Relaxed point defects in AuScO2 (R-3m)

Each is one defect in a periodic cell, named by the atoms that it adds and removes. Nearby atoms may have rearranged, and its site needn't be the most stable one. Unless it was free, the lattice is the bulk crystal's, which may come from another functional.

Au in place of one O atom (Au17O31Sc16, charge -4, atomic moments summing to 0.7 μB), loosely relaxed in r2SCAN:
64
Lattice="6.4733 -3.7374 -6.0844 0 7.4747 -6.0844 6.4733 3.7374 6.0844" pbc="T T T"
Sc 6.493 0.025 -9.046
O 5.129 4.683 -8.825
Sc 4.8 2.741 -8.718
O 8.017 4.624 -8.676
O 6.679 1.963 -8.207
Au 4.553 4.096 -6.195
Au 7.145 4.682 -6.227
Au 4.897 -0.867 -6.112
Au 9.655 1.827 -6.079
Au 6.574 1.911 -6.088
Au 1.726 4.625 -6.096
Au 9.816 4.584 -6.136
Au 3.391 7.37 -6.123
Au 6.539 7.429 -6.067
Au 9.727 7.447 -5.994
Au 6.954 -3.125 -5.745
Au 12.135 5.882 -5.611
O 4.838 -0.673 -4.125
O 8.347 -0.678 -4.059
O 1.699 4.53 -4.057
O 3.442 7.437 -4.109
O 9.754 1.842 -4.006
O 6.527 1.852 -3.98
O 6.537 7.459 -4.016
O 3.284 1.87 -3.915
O 9.635 7.353 -3.949
O 4.864 4.72 -3.829
O 8.08 4.708 -3.818
O 11.344 4.673 -3.679
Sc 6.592 -1.701 -3.4
Sc 1.709 6.535 -3.335
Sc 9.696 3.743 -3.102
Sc 6.492 3.779 -3.08
Sc 1.654 0.905 -2.968
Sc 3.308 3.774 -2.964
Sc 3.306 9.309 -2.986
Sc 6.516 9.354 -2.963
Sc 4.911 0.968 -2.922
Sc 8.174 0.981 -2.885
Sc 8.08 6.511 -2.937
Sc 4.906 6.564 -2.934
O 3.303 -0.092 -2.051
O 3.151 5.677 -2.064
O 4.946 8.439 -2.116
O 6.539 -0.04 -2.05
O 9.794 0.01 -1.966
O 11.36 2.718 -2.015
O 1.666 2.806 -1.988
O 4.916 2.804 -1.967
O 8.109 2.818 -1.979
O 8.194 8.463 -2.041
O 9.608 5.506 -1.876
O 6.461 5.629 -1.911
Au 8.126 2.792 0.034
Au 1.793 2.992 0.019
Au 4.925 2.79 0.05
Au 9.64 5.463 0.146
Au 6.463 5.661 0.092
O 8.156 2.806 2.047
O 4.9 2.808 2.06
O 6.536 5.65 2.102
Sc 9.833 1.816 2.892
Sc 4.93 4.644 3.078
O 6.538 3.757 3.984
